Relaxed structures from a DFT study of an O vacancy near the interface of nitrided SiO2 on the polar faces of 4H-SiC

They can include metastable forms and reference structures, such as a clean host or a free molecule. Learned potentials proposed many of the starting structures, and made any amorphous part.

A periodic cell (C166H6N26O123Si244, charge +1, net moment 1 μB), relaxed in HSE06:
565
Lattice="10.6704 11.089 0 -11.524 11.089 0 -0.4669 -0.38 26.8402" pbc="T T T"
C -3.532 11.788 0.558
C 7.565 11.788 0.561
C 3.289 7.293 0.706
C 0.205 7.944 0.698
C -9.491 13.149 0.731
C 1.606 13.149 0.731
C 2.863 18.381 0.71
C -0.22 19.033 0.699
C -0.966 2.939 0.82
C -4.759 6.517 0.768
C -1.393 14.028 0.822
C -5.186 17.606 0.768
C 1.215 5.059 0.885
N -2.722 8.785 0.915
N 8.375 8.785 0.915
N -5.69 9.565 0.897
N 5.407 9.565 0.896
N -0.551 10.969 0.923
N 10.546 10.968 0.923
C 0.789 16.147 0.888
N -1.849 5.823 1.035
N -8.645 10.248 0.967
N 2.452 10.248 0.966
N -6.515 12.464 0.952
N 4.582 12.465 0.952
N -4.427 14.696 0.997
N 6.67 14.696 0.998
N -7.328 15.372 0.999
N 3.769 15.372 1
N -2.275 16.911 1.035
Si -6.069 7.853 1.307
Si 5.027 7.854 1.306
Si -1.05 9.286 1.317
Si -3.992 10.006 1.276
Si 7.105 10.006 1.277
Si -1.792 12.222 1.327
Si 9.305 12.222 1.327
Si -1.476 20.375 1.317
Si 0.767 3.331 1.444
Si 2.947 5.517 1.443
Si -3.05 7.075 1.425
Si 1.992 8.549 1.35
Si -6.957 10.757 1.387
Si 4.141 10.757 1.387
Si -9.945 11.412 1.378
Si 1.153 11.412 1.378
Si -4.84 12.99 1.369
Si 6.257 12.99 1.371
Si -7.762 13.677 1.385
Si 3.335 13.677 1.386
Si 0.341 14.42 1.445
Si 2.521 16.605 1.445
Si -3.477 18.164 1.424
Si 1.566 19.638 1.352
Si -2.321 4.135 1.454
Si -0.161 6.249 1.486
Si -2.747 15.224 1.455
Si -5.68 15.866 1.456
Si 5.417 15.866 1.456
Si -0.587 17.337 1.488
C -6.104 7.772 3.219
C 4.993 7.772 3.218
C 1.992 8.496 3.246
C -0.971 9.237 3.228
C -3.968 10.029 3.204
C 7.129 10.028 3.204
C -1.84 12.221 3.231
C 9.257 12.221 3.23
C 1.565 19.584 3.247
C -1.398 20.326 3.228
C 0.747 3.332 3.309
C -2.265 4.086 3.319
C 2.883 5.564 3.311
C -0.12 6.287 3.337
C -3.119 7.056 3.298
C -6.955 10.732 3.271
C 4.142 10.732 3.271
C -9.945 11.467 3.267
C 1.152 11.467 3.267
C -4.812 12.943 3.26
C 6.285 12.943 3.26
C -7.81 13.679 3.278
C 3.287 13.679 3.279
C 0.32 14.421 3.311
C -2.692 15.175 3.32
C -5.667 15.916 3.321
C 5.43 15.916 3.321
C 2.456 16.652 3.313
C -0.547 17.375 3.338
C -3.546 18.144 3.298
Si 0.3 1.603 3.897
Si 2.454 3.829 3.925
Si -0.549 4.559 3.935
Si -3.54 5.327 3.935
Si 4.583 6.062 3.918
Si 1.591 6.786 3.92
Si -1.408 7.537 3.918
Si -4.399 8.297 3.874
Si 6.698 8.297 3.874
Si -7.389 9.004 3.878
Si 3.709 9.004 3.878
Si 0.722 9.737 3.886
Si -2.259 10.485 3.858
Si 8.838 10.485 3.858
Si -5.247 11.228 3.892
Si 5.85 11.228 3.893
Si -8.237 11.957 3.905
Si 2.86 11.957 3.906
Si -0.127 12.692 3.897
Si -3.116 13.44 3.903
Si 7.981 13.44 3.903
Si -6.097 14.177 3.91
Si 5.001 14.177 3.911
Si 2.027 14.917 3.926
Si -0.976 15.648 3.936
Si -3.967 16.417 3.936
Si 4.157 17.151 3.919
Si 1.164 17.874 3.922
Si -1.835 18.626 3.919
Si 0.295 20.826 3.886
C 0.299 1.605 5.788
C 2.447 3.833 5.808
C -0.549 4.567 5.813
C -3.541 5.323 5.814
C 4.58 6.061 5.805
C 1.587 6.789 5.809
C -1.41 7.536 5.804
C -4.403 8.281 5.782
C 6.694 8.28 5.782
C -7.388 9.001 5.785
C 3.71 9.002 5.784
C 0.727 9.734 5.784
C -2.262 10.478 5.766
C 8.835 10.477 5.764
C -5.249 11.225 5.793
C 5.848 11.224 5.793
C -8.235 11.96 5.798
C 2.862 11.96 5.799
C -0.127 12.694 5.79
C -3.112 13.437 5.796
C 7.985 13.437 5.794
C -6.092 14.18 5.8
C 5.005 14.18 5.799
C 2.02 14.921 5.809
C -0.976 15.655 5.815
C -3.967 16.411 5.816
C 4.153 17.15 5.805
C 1.16 17.877 5.811
C -1.837 18.624 5.805
C 0.299 20.823 5.783
Si 0.735 3.332 6.412
Si -2.264 4.081 6.41
Si 2.876 5.561 6.419
Si -0.128 6.302 6.414
Si -3.119 7.048 6.422
Si -6.104 7.782 6.422
Si 4.994 7.782 6.423
Si 2.008 8.511 6.427
Si -0.979 9.256 6.415
Si -3.969 9.996 6.409
Si 7.128 9.996 6.411
Si -6.958 10.726 6.415
Si 4.141 10.726 6.418
Si -9.944 11.457 6.401
Si 1.155 11.456 6.403
Si -1.834 12.196 6.397
Si 9.262 12.196 6.397
Si -4.818 12.946 6.419
Si 6.28 12.946 6.421
Si -7.797 13.687 6.414
Si 3.301 13.686 6.416
Si 0.309 14.421 6.414
Si -2.691 15.171 6.411
Si -5.673 15.911 6.425
Si 5.425 15.91 6.426
Si 2.449 16.65 6.42
Si -0.556 17.391 6.415
Si -3.546 18.137 6.424
Si 1.579 19.599 6.426
Si -1.408 20.345 6.415
C -1.408 1.101 8.277
C 0.736 3.334 8.295
C -2.27 4.087 8.283
C -5.25 4.819 8.315
C 2.878 5.56 8.299
C -0.133 6.307 8.291
C -3.116 7.043 8.316
C -6.106 7.775 8.314
C 4.992 7.775 8.315
C -9.093 8.507 8.325
C 2.006 8.509 8.326
C -0.978 9.258 8.312
C -3.971 9.992 8.307
C 7.126 9.992 8.306
C -6.959 10.724 8.315
C 4.139 10.724 8.316
C -9.941 11.451 8.283
C 1.157 11.451 8.286
C -1.834 12.19 8.281
C -4.819 12.948 8.314
C 6.279 12.948 8.311
C -7.791 13.69 8.295
C 3.306 13.69 8.296
C 0.309 14.422 8.299
C -2.697 15.174 8.287
C -5.677 15.908 8.317
C 2.451 16.648 8.3
C -0.562 17.394 8.294
C -3.543 18.13 8.319
C -1.406 20.346 8.31
Si -1.005 2.834 8.864
Si -3.966 3.59 8.935
Si 1.164 5.094 8.889
Si -1.829 5.801 8.931
Si -4.825 6.543 8.943
Si -2.685 8.768 8.937
Si -5.678 9.491 8.943
Si 5.42 9.493 8.947
Si -11.642 10.981 8.934
Si -0.542 10.981 8.933
Si -3.538 11.714 8.928
Si 7.559 11.715 8.934
Si -6.53 12.452 8.934
Si 4.571 12.452 8.939
Si -9.49 13.164 8.885
Si 1.61 13.164 8.888
Si -1.43 13.924 8.864
Si -4.394 14.68 8.932
Si -7.381 15.414 8.948
Si 3.718 15.413 8.948
Si 0.737 16.182 8.891
Si -2.257 16.89 8.934
Si -5.253 17.634 8.945
Si -3.113 19.859 8.941
Si -7.81 7.276 8.955
Si 3.288 7.277 8.957
Si 0.293 8.018 8.95
Si -8.671 10.231 8.951
Si 2.431 10.232 8.955
Si -0.137 19.107 8.951
C -1.013 2.832 10.713
C -9.479 13.153 10.747
C -1.44 13.921 10.72
C -3.959 3.595 10.829
C 1.166 5.106 10.75
C -1.824 5.798 10.834
C -4.822 6.542 10.838
C -2.682 8.776 10.833
C -5.685 9.48 10.847
C 5.413 9.481 10.848
C -11.634 10.988 10.838
C -0.535 10.99 10.847
C -3.536 11.719 10.835
C 7.561 11.719 10.831
C -6.537 12.451 10.835
C 4.566 12.452 10.835
C 1.619 13.153 10.751
C -4.388 14.683 10.834
C 0.738 16.192 10.753
C -2.255 16.883 10.844
C -5.25 17.631 10.842
C -3.111 19.864 10.835
C -7.819 7.266 10.862
C 3.28 7.267 10.864
C 0.28 8.014 10.86
C -8.679 10.223 10.863
C 2.423 10.226 10.868
C -7.378 15.415 10.858
C 3.721 15.415 10.857
C -0.151 19.1 10.861
Si 0.73 3.332 11.139
Si 0.309 14.421 11.144
Si -1.39 1.141 11.432
Si -2.232 4.06 11.434
Si -3.107 7.042 11.431
Si -3.979 9.991 11.444
Si -6.966 10.718 11.449
Si -1.815 12.231 11.418
Si -4.83 12.959 11.413
Si 6.273 12.959 11.438
Si -2.662 15.147 11.428
Si -3.537 18.135 11.437
Si -5.231 4.818 11.476
Si 2.842 5.54 11.489
Si -0.121 6.272 11.486
Si -6.113 7.745 11.487
Si 4.984 7.75 11.492
Si -9.116 8.489 11.481
Si 1.985 8.492 11.485
Si -0.977 9.273 11.468
Si 7.118 9.997 11.452
Si 4.141 10.724 11.461
Si -9.938 11.481 11.497
Si 1.168 11.482 11.503
Si -7.825 13.69 11.458
Si 3.281 13.687 11.46
Si -5.663 15.913 11.476
Si 2.419 16.626 11.487
Si -0.547 17.36 11.489
Si -1.408 20.367 11.473
C 0.732 3.326 12.863
C 0.304 14.412 12.87
C -1.371 1.168 13.33
C -3.098 7.056 13.296
C -3.988 10.005 13.341
C 7.108 10.006 13.338
C -6.974 10.704 13.343
C -4.869 12.961 13.308
C 6.257 12.972 13.306
C -3.526 18.142 13.303
C -2.194 4.046 13.352
C -5.19 4.83 13.39
C 2.822 5.5 13.428
C -0.128 6.248 13.441
C -6.131 7.717 13.409
C 4.968 7.719 13.415
C -9.136 8.477 13.366
C 1.967 8.481 13.371
C -0.981 9.305 13.38
C 4.137 10.709 13.351
C -1.79 12.248 13.355
C -7.84 13.702 13.371
C 3.262 13.7 13.369
C -2.627 15.12 13.385
C -5.619 15.918 13.393
C 2.395 16.587 13.426
C -0.56 17.331 13.444
C -1.414 20.398 13.381
C -9.936 11.503 13.486
C 1.167 11.502 13.494
Si -3.144 13.41 13.823
Si 0.353 1.838 13.886
Si -2.691 2.354 13.921
Si 2.202 3.737 13.882
Si -0.376 4.378 13.891
Si -3.431 5.327 13.919
Si -7.423 8.97 13.919
Si 3.683 8.981 13.928
Si -2.287 10.532 13.915
Si 8.801 10.553 13.941
Si -5.291 11.229 13.908
Si 5.829 11.25 13.943
Si -0.047 12.928 13.898
Si 1.79 14.823 13.878
Si -0.792 15.466 13.904
Si -3.867 16.424 13.93
Si -1.418 7.574 13.952
Si -4.402 8.249 13.962
Si 6.697 8.264 13.968
Si -8.2 11.978 13.994
Si 2.914 11.977 14.006
Si -6.12 14.228 13.987
Si 4.998 14.216 13.988
Si -1.847 18.671 13.955
Si -6.546 5.955 14.051
Si 4.547 5.964 14.052
Si 1.565 6.731 14.085
Si -10.383 9.74 14.061
Si 0.724 9.738 14.067
Si 1.136 17.816 14.082
C 0.73 3.296 15.177
C 0.312 14.384 15.187
H -4.386 8.263 15.443
H 6.712 8.256 15.448
O -3.131 5.457 15.529
O -7.613 8.946 15.54
O 3.485 8.939 15.549
O -3.549 16.528 15.54
O -2.705 2.189 15.559
O 8.549 10.738 15.573
O -2.518 10.768 15.57
O -7.885 12.069 15.619
O 3.22 12.066 15.627
O 4.556 5.667 15.691
N -1.591 7.782 15.662
N -5.25 11.498 15.667
N 5.875 11.505 15.683
N 4.953 14.201 15.747
O 4.124 16.766 15.69
N -2.014 18.869 15.665
N 0.737 9.426 15.809
N -6.11 14.195 15.753
N 0.311 20.517 15.803
N 1.635 6.798 15.864
N 1.204 17.885 15.857
Si -3.656 11.747 16.157
Si 7.496 11.844 16.187
H 0.713 3.267 16.264
Si -8.969 8.439 16.276
Si 2.133 8.44 16.29
Si -6.492 12.579 16.293
Si 4.637 12.564 16.288
H 0.309 14.356 16.274
Si -2.099 6.321 16.425
Si -2.523 17.417 16.43
O -0.727 5.449 16.689
Si -0.611 8.77 16.692
Si -6.498 15.594 16.739
Si 4.597 15.593 16.731
O -1.156 16.537 16.7
Si -1.041 19.873 16.692
Si 0.616 6.259 17.181
Si 0.19 17.355 17.183
O -4.965 5.197 17.701
O -2.858 6.773 17.745
O 0.03 7.685 17.72
O -3.593 12.102 17.69
O -5.386 16.267 17.713
O -3.295 17.865 17.743
O -0.396 18.78 17.716
O -8.51 8.432 17.8
O 2.577 8.45 17.818
O -1.326 9.698 17.809
O 7.488 11.953 17.765
O -7.592 15.018 17.826
O 3.514 15.03 17.839
O -1.728 20.801 17.818
O -6.626 12.611 17.903
O 4.495 12.619 17.903
Si -4.212 6.369 18.515
Si -4.636 17.447 18.527
O 1.158 5.663 18.61
O 0.735 16.762 18.611
O -5.117 7.708 18.652
O 5.968 7.677 18.691
O 0.251 0.689 18.842
O -0.096 11.737 18.769
Si -7.538 13.681 18.756
Si 3.59 13.685 18.753
O -9.022 13.088 18.942
O 2.109 13.082 18.943
O -5.016 10.384 19.198
Si -1.061 10.5 19.185
Si 10.008 10.484 19.218
Si -3.885 11.55 19.211
Si -8.623 8.884 19.328
O 6.01 10.338 19.305
O -9.053 10.44 19.329
Si 7.187 11.46 19.264
Si 2.469 8.855 19.363
O 2.097 10.426 19.408
Si -9.82 11.847 19.559
Si 1.32 11.838 19.554
Si 5.535 8.838 19.739
Si -5.537 8.896 19.672
O -2.497 10.943 19.697
O 8.556 10.805 19.767
O -3.659 5.841 19.93
O -7.125 8.86 19.922
O -4.067 16.914 19.93
Si 0.678 6.381 20.029
O 3.948 8.748 19.985
Si 0.271 17.49 20.03
O -0.957 6.211 20.114
O 1.417 7.846 20.082
O 6.987 12.802 20.132
O -4.117 12.874 20.088
O -1.367 17.326 20.125
O 1.035 18.944 20.078
O -6.918 13.879 20.221
O 4.198 13.885 20.225
O -0.397 9.861 20.552
O -0.799 20.926 20.558
Si -2.295 5.508 20.738
O -2.182 3.88 20.812
O -2.59 14.996 20.846
Si -2.703 16.626 20.753
O -4.862 8.534 21.079
O 6.229 8.469 21.14
O 0.979 11.995 21.14
O -10.091 11.967 21.161
Si -3.179 2.702 21.321
Si -3.613 13.827 21.317
O 1.185 5.674 21.398
O 0.772 16.78 21.399
Si -6.399 13.715 21.742
Si 4.706 13.707 21.746
Si -10.882 10.698 21.827
Si 0.205 10.725 21.817
O -4.986 14.499 21.865
O 6.126 14.476 21.881
O -3.441 10.429 22.116
O -2.52 6.077 22.222
O 7.618 10.427 22.163
O -6.063 12.184 22.166
O 5.02 12.172 22.173
O -2.949 17.218 22.224
O -2.449 1.845 22.488
Si -4.455 9.231 22.46
Si 6.62 9.215 22.501
O -2.903 12.942 22.471
O -0.565 0.078 22.765
O -9.835 9.933 22.797
O 1.258 9.958 22.782
O -0.989 11.203 22.767
O -7.532 14.217 22.756
O 3.574 14.217 22.76
Si 1.292 5.782 23.003
Si -2.55 11.446 22.986
Si 8.549 11.432 23.002
Si 0.872 16.878 23.005
O -5.725 9.837 23.241
O 5.333 9.82 23.255
O -3.737 8.149 23.368
O 7.349 8.162 23.437
O 1.84 4.37 23.528
Si -3.358 6.599 23.478
O 2.341 6.917 23.459
Si -6.221 11.336 23.538
Si 4.866 11.331 23.546
O 1.42 15.463 23.524
Si -3.786 17.701 23.497
O 1.916 18.015 23.467
O -4.696 5.714 23.686
O -5.119 16.804 23.688
O -0.091 6.115 23.758
O -0.514 17.202 23.757
O -7.782 11.3 23.858
O 3.306 11.311 23.878
Si 3.189 3.672 24.038
Si 2.766 14.761 24.037
Si -9.054 10.37 24.155
Si 2.034 10.375 24.151
O -2.918 11.114 24.543
O 8.202 11.115 24.567
O -6.509 7.329 24.694
O 4.582 7.328 24.689
O 4.198 4.694 24.776
Si -5.802 5.876 24.84
Si 5.293 5.877 24.838
O -2.453 6.558 24.796
Si -8.104 7.535 24.804
Si 2.987 7.532 24.796
O -5.383 11.966 24.794
O 5.722 11.954 24.792
O 3.772 15.785 24.781
O -2.876 17.632 24.809
O -8.534 9.067 24.929
O 2.546 9.062 24.912
Si -0.976 6.056 25.11
O -9.998 11.242 25.124
O 1.089 11.24 25.127
O -8.87 13.64 25.074
O 2.223 13.642 25.073
Si -1.394 17.141 25.113
O -0.042 2.181 25.234
O -0.471 13.266 25.234
O -2.818 2.366 25.37
O -3.24 13.452 25.366
O -1.132 4.479 25.489
Si -3.918 11.956 25.518
Si 7.183 11.955 25.523
O -1.548 15.564 25.492
Si 1.434 1.667 25.692
Si 1.007 12.755 25.692
Si -1.359 2.918 25.843
Si -1.784 14.005 25.846
O 2.542 6.729 26.142
O -0.301 7.141 26.146
O 2.119 17.816 26.145
O -0.72 18.228 26.147
O -4.989 5.88 26.228
O -5.42 16.97 26.227
H 0.785 4.686 26.636
H 0.361 15.773 26.639
